Relaxed structures from a DFT study of the ligand transfer O* + CF4 → O-CF3* + F*, which hands F to a top Mo atom (originally bonded to 6 O) on bare α-MoO3(010)

They can include metastable forms and reference structures, such as a clean host or a free molecule. Learned potentials proposed many of the starting structures, and made any amorphous part.

A slab (CF4Mo18O54), relaxed in r2SCAN+rVV10 with the first 27 atoms held:
77
Lattice="11.0355 0 0 0 11.7096 0 0 0 22.5" pbc="T T F"
O 2.753 3.767 6
O 6.432 3.767 6
O 10.111 3.767 6
O 2.753 7.671 6
O 6.432 7.671 6
O 10.111 7.671 6
O 2.753 11.574 6
O 6.432 11.574 6
O 10.111 11.574 6
Mo 2.754 3.602 7.657
Mo 6.432 3.602 7.657
Mo 10.111 3.602 7.657
Mo 2.754 7.505 7.657
Mo 6.432 7.505 7.657
Mo 10.111 7.505 7.657
Mo 2.754 11.409 7.657
Mo 6.432 11.409 7.657
Mo 10.111 11.409 7.657
O 2.754 1.868 7.876
O 6.432 1.868 7.876
O 10.111 1.868 7.876
O 2.754 5.771 7.876
O 6.432 5.771 7.876
O 10.111 5.771 7.876
O 2.754 9.674 7.876
O 6.432 9.674 7.876
O 10.111 9.674 7.876
O 0.912 3.891 8.185
O 4.593 3.895 8.179
O 8.274 3.889 8.184
O 0.915 7.799 8.178
O 4.592 7.799 8.18
O 8.271 7.8 8.176
O 0.912 11.704 8.185
O 4.593 11.702 8.175
O 8.273 11.705 8.187
O 2.755 3.89 10.038
O 6.432 3.89 10.038
O 2.754 7.791 10.044
O 6.43 7.791 10.041
O 10.111 7.792 10.039
O 2.757 11.698 10.027
O 6.43 11.696 10.03
O 10.11 3.887 10.078
O 10.111 11.7 10.063
O 0.918 2.016 10.346
O 4.594 2.016 10.305
O 0.913 5.921 10.292
O 4.593 5.919 10.31
O 8.273 5.922 10.278
O 0.915 9.819 10.295
O 4.592 9.822 10.305
O 8.271 9.815 10.292
O 8.266 2.014 10.359
Mo 0.921 0.277 10.564
Mo 4.593 0.282 10.555
Mo 8.266 0.273 10.565
Mo 0.92 4.191 10.572
Mo 4.593 4.184 10.56
Mo 8.266 4.194 10.569
Mo 0.914 8.087 10.557
Mo 4.592 8.088 10.561
Mo 8.271 8.084 10.554
O 0.969 0.089 12.218
O 4.591 0.134 12.214
O 8.227 0.073 12.219
O 4.594 4.034 12.219
O 0.965 4.084 12.233
O 8.222 4.104 12.232
O 0.908 7.948 12.218
O 4.594 7.944 12.221
O 8.272 7.938 12.214
F 10.085 2.087 12.92
C 9.845 1.932 14.226
F 8.554 2.081 14.451
F 10.229 0.723 14.593
F 10.526 2.843 14.895

A slab (CF4Mo18O54), relaxed in r2SCAN+rVV10 with the first 27 atoms held:
77
Lattice="11.0355 0 0 0 11.7096 0 0 0 22.5" pbc="T T F"
O 2.753 3.767 6
O 6.432 3.767 6
O 10.111 3.767 6
O 2.753 7.671 6
O 6.432 7.671 6
O 10.111 7.671 6
O 2.753 11.574 6
O 6.432 11.574 6
O 10.111 11.574 6
Mo 2.754 3.602 7.657
Mo 6.432 3.602 7.657
Mo 10.111 3.602 7.657
Mo 2.754 7.505 7.657
Mo 6.432 7.505 7.657
Mo 10.111 7.505 7.657
Mo 2.754 11.409 7.657
Mo 6.432 11.409 7.657
Mo 10.111 11.409 7.657
O 2.754 1.868 7.876
O 6.432 1.868 7.876
O 10.111 1.868 7.876
O 2.754 5.771 7.876
O 6.432 5.771 7.876
O 10.111 5.771 7.876
O 2.754 9.674 7.876
O 6.432 9.674 7.876
O 10.111 9.674 7.876
O 0.912 3.89 8.185
O 4.593 3.895 8.178
O 8.274 3.891 8.184
O 0.915 7.8 8.177
O 4.593 7.799 8.18
O 8.271 7.799 8.177
O 0.912 11.705 8.187
O 4.593 11.702 8.175
O 8.274 11.704 8.186
O 2.755 3.891 10.036
O 6.431 3.889 10.038
O 2.755 7.791 10.042
O 6.431 7.791 10.042
O 10.11 7.791 10.038
O 2.756 11.696 10.031
O 6.429 11.697 10.029
O 10.111 3.885 10.081
O 10.111 11.7 10.067
O 4.592 2.016 10.305
O 8.267 2.015 10.349
O 0.913 5.922 10.277
O 4.593 5.919 10.31
O 8.273 5.92 10.289
O 0.915 9.816 10.296
O 4.593 9.822 10.305
O 8.271 9.818 10.296
O 0.92 2.015 10.356
Mo 0.921 0.275 10.568
Mo 4.593 0.282 10.556
Mo 8.265 0.275 10.566
Mo 0.92 4.194 10.568
Mo 4.593 4.184 10.56
Mo 8.266 4.19 10.572
Mo 0.914 8.084 10.555
Mo 4.593 8.088 10.561
Mo 8.271 8.085 10.556
O 0.964 0.08 12.222
O 4.594 0.134 12.215
O 8.216 0.087 12.221
O 4.592 4.035 12.219
O 0.965 4.103 12.23
O 8.221 4.086 12.233
O 0.912 7.936 12.215
O 4.593 7.944 12.221
O 8.274 7.94 12.216
F 10.134 2.089 12.925
C 10.348 1.937 14.236
F 0.588 2.156 14.495
F 10.024 0.706 14.586
F 9.601 2.803 14.894

A slab (CF4Mo18O54), relaxed in r2SCAN+rVV10 with the first 27 atoms held:
77
Lattice="11.0355 0 0 0 11.7096 0 0 0 22.5" pbc="T T F"
O 2.753 3.767 6
O 6.432 3.767 6
O 10.111 3.767 6
O 2.753 7.671 6
O 6.432 7.671 6
O 10.111 7.671 6
O 2.753 11.574 6
O 6.432 11.574 6
O 10.111 11.574 6
Mo 2.754 3.602 7.657
Mo 6.432 3.602 7.657
Mo 10.111 3.602 7.657
Mo 2.754 7.505 7.657
Mo 6.432 7.505 7.657
Mo 10.111 7.505 7.657
Mo 2.754 11.409 7.657
Mo 6.432 11.409 7.657
Mo 10.111 11.409 7.657
O 2.754 1.868 7.876
O 6.432 1.868 7.876
O 10.111 1.868 7.876
O 2.754 5.771 7.876
O 6.432 5.771 7.876
O 10.111 5.771 7.876
O 2.754 9.674 7.876
O 6.432 9.674 7.876
O 10.111 9.674 7.876
O 0.912 3.89 8.184
O 4.593 3.895 8.179
O 8.274 3.891 8.184
O 0.915 7.8 8.176
O 4.593 7.799 8.18
O 8.271 7.799 8.177
O 0.912 11.705 8.187
O 4.593 11.702 8.175
O 8.274 11.704 8.185
O 2.754 3.89 10.038
O 6.431 3.889 10.038
O 2.755 7.791 10.042
O 6.431 7.791 10.042
O 10.11 7.792 10.039
O 2.756 11.696 10.03
O 6.429 11.697 10.028
O 10.111 3.887 10.078
O 10.111 11.699 10.066
O 4.592 2.016 10.305
O 8.268 2.015 10.348
O 0.913 5.922 10.279
O 4.593 5.919 10.31
O 8.273 5.921 10.29
O 0.915 9.816 10.294
O 4.593 9.822 10.306
O 8.271 9.818 10.295
O 0.919 2.015 10.356
Mo 0.921 0.274 10.566
Mo 4.593 0.282 10.555
Mo 8.265 0.276 10.566
Mo 0.919 4.194 10.569
Mo 4.592 4.184 10.56
Mo 8.265 4.191 10.571
Mo 0.914 8.085 10.555
Mo 4.593 8.088 10.561
Mo 8.272 8.086 10.556
O 0.964 0.08 12.221
O 4.593 0.134 12.214
O 8.214 0.089 12.22
O 4.593 4.035 12.219
O 0.963 4.101 12.231
O 8.22 4.086 12.233
O 0.913 7.938 12.215
O 4.593 7.944 12.221
O 8.274 7.942 12.216
F 10.131 2.087 12.926
C 10.344 1.909 14.233
F 0.577 2.15 14.502
F 10.046 0.664 14.554
F 9.574 2.742 14.909

A slab (CF4Mo18O54), relaxed in r2SCAN+rVV10 with the first 27 atoms held:
77
Lattice="11.0355 0 0 0 11.7096 0 0 0 22.5" pbc="T T F"
O 2.753 3.767 6
O 6.432 3.767 6
O 10.111 3.767 6
O 2.753 7.671 6
O 6.432 7.671 6
O 10.111 7.671 6
O 2.753 11.574 6
O 6.432 11.574 6
O 10.111 11.574 6
Mo 2.754 3.602 7.657
Mo 6.432 3.602 7.657
Mo 10.111 3.602 7.657
Mo 2.754 7.505 7.657
Mo 6.432 7.505 7.657
Mo 10.111 7.505 7.657
Mo 2.754 11.409 7.657
Mo 6.432 11.409 7.657
Mo 10.111 11.409 7.657
O 2.754 1.868 7.876
O 6.432 1.868 7.876
O 10.111 1.868 7.876
O 2.754 5.771 7.876
O 6.432 5.771 7.876
O 10.111 5.771 7.876
O 2.754 9.674 7.876
O 6.432 9.674 7.876
O 10.111 9.674 7.876
O 0.91 3.893 8.182
O 4.59 3.9 8.174
O 8.27 3.9 8.2
O 0.912 7.793 8.182
O 4.595 7.794 8.183
O 8.271 7.798 8.191
O 0.915 11.705 8.16
O 4.597 11.705 8.155
O 8.276 11.706 8.243
O 10.129 11.66 9.94
O 2.765 0 9.981
O 6.43 3.909 10.017
O 10.086 3.858 10.033
O 2.748 7.773 10.049
O 6.446 7.82 10.048
O 10.1 7.804 10.045
O 6.432 11.707 9.965
O 2.74 3.899 10.058
O 8.155 1.917 10.217
O 0.898 2.009 10.326
O 4.596 2.044 10.282
O 0.876 5.905 10.308
O 4.597 5.918 10.31
O 0.916 9.812 10.298
O 4.573 9.816 10.291
O 8.301 9.874 10.341
O 8.274 5.942 10.382
Mo 4.654 0.299 10.511
Mo 8.261 4.206 10.525
Mo 0.967 0.272 10.55
Mo 8.374 0.275 10.641
Mo 0.9 4.171 10.568
Mo 4.587 4.18 10.563
Mo 0.916 8.081 10.561
Mo 4.592 8.091 10.562
Mo 8.276 8.124 10.566
F 9.513 0.798 12.046
O 1.071 0.086 12.198
O 4.609 0.141 12.168
O 8.25 3.928 12.168
O 0.893 4.038 12.227
O 4.609 4.036 12.221
O 0.911 7.941 12.221
O 4.599 7.956 12.222
O 8.271 7.969 12.222
O 7.346 11.559 12.21
C 7.696 11.286 13.493
F 8.788 10.513 13.559
F 6.69 10.622 14.06
F 7.914 0.687 14.189

A slab (CF4Mo18O54), relaxed in r2SCAN+rVV10 with the first 27 atoms held:
77
Lattice="11.0355 0 0 0 11.7096 0 0 0 22.5" pbc="T T F"
O 2.753 3.767 6
O 6.432 3.767 6
O 10.111 3.767 6
O 2.753 7.671 6
O 6.432 7.671 6
O 10.111 7.671 6
O 2.753 11.574 6
O 6.432 11.574 6
O 10.111 11.574 6
Mo 2.754 3.602 7.657
Mo 6.432 3.602 7.657
Mo 10.111 3.602 7.657
Mo 2.754 7.505 7.657
Mo 6.432 7.505 7.657
Mo 10.111 7.505 7.657
Mo 2.754 11.409 7.657
Mo 6.432 11.409 7.657
Mo 10.111 11.409 7.657
O 2.754 1.868 7.876
O 6.432 1.868 7.876
O 10.111 1.868 7.876
O 2.754 5.771 7.876
O 6.432 5.771 7.876
O 10.111 5.771 7.876
O 2.754 9.674 7.876
O 6.432 9.674 7.876
O 10.111 9.674 7.876
O 0.91 3.893 8.183
O 4.59 3.899 8.173
O 8.27 3.9 8.199
O 0.912 7.794 8.182
O 4.594 7.795 8.185
O 8.271 7.798 8.191
O 0.915 11.705 8.16
O 4.597 11.705 8.155
O 8.276 11.706 8.242
O 10.128 11.659 9.942
O 2.766 0 9.983
O 6.43 3.91 10.016
O 10.086 3.858 10.031
O 2.748 7.774 10.045
O 6.446 7.819 10.043
O 10.101 7.804 10.044
O 6.433 11.707 9.966
O 2.74 3.898 10.055
O 8.152 1.918 10.214
O 0.897 2.009 10.325
O 4.596 2.044 10.284
O 0.876 5.906 10.305
O 4.596 5.917 10.306
O 0.916 9.813 10.3
O 4.573 9.817 10.29
O 8.301 9.874 10.337
O 8.274 5.942 10.38
Mo 4.657 0.299 10.513
Mo 8.261 4.207 10.523
Mo 0.969 0.272 10.552
Mo 8.377 0.277 10.641
Mo 0.9 4.172 10.565
Mo 4.587 4.18 10.562
Mo 0.917 8.081 10.56
Mo 4.593 8.091 10.556
Mo 8.276 8.125 10.562
F 9.514 0.812 12.044
O 1.072 0.088 12.2
O 4.613 0.139 12.169
O 8.25 3.929 12.167
O 0.893 4.039 12.224
O 4.608 4.04 12.22
O 0.914 7.937 12.219
O 4.6 7.953 12.216
O 8.268 7.969 12.218
O 7.354 11.554 12.211
F 8.815 10.505 13.538
C 7.712 11.265 13.488
F 6.717 10.579 14.048
F 7.919 0.658 14.2

A slab (CF4Mo18O54), relaxed in r2SCAN+rVV10 with the first 27 atoms held:
77
Lattice="11.0355 0 0 0 11.7096 0 0 0 22.5" pbc="T T F"
O 2.753 3.767 6
O 6.432 3.767 6
O 10.111 3.767 6
O 2.753 7.671 6
O 6.432 7.671 6
O 10.111 7.671 6
O 2.753 11.574 6
O 6.432 11.574 6
O 10.111 11.574 6
Mo 2.754 3.602 7.657
Mo 6.432 3.602 7.657
Mo 10.111 3.602 7.657
Mo 2.754 7.505 7.657
Mo 6.432 7.505 7.657
Mo 10.111 7.505 7.657
Mo 2.754 11.409 7.657
Mo 6.432 11.409 7.657
Mo 10.111 11.409 7.657
O 2.754 1.868 7.876
O 6.432 1.868 7.876
O 10.111 1.868 7.876
O 2.754 5.771 7.876
O 6.432 5.771 7.876
O 10.111 5.771 7.876
O 2.754 9.674 7.876
O 6.432 9.674 7.876
O 10.111 9.674 7.876
O 0.913 3.9 8.2
O 4.589 3.893 8.183
O 8.269 3.9 8.174
O 0.914 7.798 8.192
O 4.591 7.793 8.183
O 8.273 7.794 8.183
O 0.919 11.706 8.243
O 4.594 11.705 8.159
O 8.275 11.705 8.155
O 2.772 11.659 9.939
O 6.443 0 9.98
O 2.729 3.859 10.033
O 10.109 3.91 10.017
O 2.743 7.804 10.05
O 10.111 11.707 9.965
O 6.418 3.9 10.059
O 6.427 7.773 10.053
O 10.125 7.82 10.05
O 0.799 1.917 10.218
O 4.576 2.01 10.325
O 8.274 2.044 10.282
O 4.554 5.906 10.311
O 8.276 5.918 10.313
O 4.595 9.812 10.299
O 8.252 9.816 10.291
O 0.943 9.874 10.343
O 0.917 5.943 10.383
Mo 4.645 0.272 10.55
Mo 8.332 0.3 10.511
Mo 0.904 4.207 10.525
Mo 1.016 0.275 10.641
Mo 4.579 4.172 10.569
Mo 8.266 4.18 10.564
Mo 0.918 8.124 10.569
Mo 4.595 8.082 10.565
Mo 8.271 8.091 10.565
F 2.158 0.792 12.046
O 4.75 0.087 12.198
O 8.284 0.141 12.167
O 0.893 3.928 12.169
O 4.57 4.036 12.228
O 8.288 4.035 12.222
O 4.591 7.943 12.225
O 0.912 7.969 12.225
O 8.279 7.959 12.225
O 11.021 11.564 12.211
C 0.331 11.301 13.497
F 1.418 10.521 13.573
F 10.355 10.649 14.068
F 0.556 0.707 14.183

A slab (CF4Mo18O54), relaxed in r2SCAN+rVV10 with the first 27 atoms held:
77
Lattice="11.0355 0 0 0 11.7096 0 0 0 22.5" pbc="T T F"
O 2.753 3.767 6
O 6.432 3.767 6
O 10.111 3.767 6
O 2.753 7.671 6
O 6.432 7.671 6
O 10.111 7.671 6
O 2.753 11.574 6
O 6.432 11.574 6
O 10.111 11.574 6
Mo 2.754 3.602 7.657
Mo 6.432 3.602 7.657
Mo 10.111 3.602 7.657
Mo 2.754 7.505 7.657
Mo 6.432 7.505 7.657
Mo 10.111 7.505 7.657
Mo 2.754 11.409 7.657
Mo 6.432 11.409 7.657
Mo 10.111 11.409 7.657
O 2.754 1.868 7.876
O 6.432 1.868 7.876
O 10.111 1.868 7.876
O 2.754 5.771 7.876
O 6.432 5.771 7.876
O 10.111 5.771 7.876
O 2.754 9.674 7.876
O 6.432 9.674 7.876
O 10.111 9.674 7.876
O 0.907 11.677 8.052
O 4.608 0.003 8.168
O 8.252 0.037 8.234
O 0.913 3.876 8.21
O 4.593 3.891 8.184
O 8.272 3.882 8.199
O 0.913 7.81 8.207
O 4.595 7.789 8.178
O 8.277 7.803 8.184
O 6.454 11.689 9.916
O 9.995 11.698 9.939
O 6.45 3.935 10.048
O 10.103 3.868 10.042
O 2.746 7.811 10.035
O 2.823 11.686 10.035
O 2.742 3.842 10.074
O 6.444 7.757 10.053
O 10.139 7.887 10.062
O 4.651 2.041 10.34
O 0.903 5.906 10.336
O 4.563 5.904 10.298
O 8.334 5.964 10.257
O 4.634 9.795 10.278
Mo 8.331 0.267 10.396
O 8.247 1.989 10.426
O 8.221 9.826 10.358
Mo 4.657 0.291 10.519
O 0.816 1.873 10.529
Mo 8.281 4.243 10.545
O 1.016 9.933 10.519
Mo 0.908 4.187 10.578
Mo 4.587 4.172 10.58
Mo 4.599 8.075 10.557
Mo 8.274 8.089 10.578
Mo 0.935 8.177 10.58
Mo 1.247 0.32 11.183
O 4.798 0.049 12.161
O 0.895 4.043 12.239
O 4.603 4.063 12.241
O 8.279 4.133 12.207
O 0.946 7.882 12.218
O 4.584 7.947 12.219
O 8.28 7.913 12.234
O 8.165 0.01 12.252
F 10.912 11.398 12.28
O 2.207 0.714 12.482
F 7.014 1.678 13.157
C 8.076 0.876 13.298
F 9.168 1.642 13.371
F 7.952 0.194 14.423
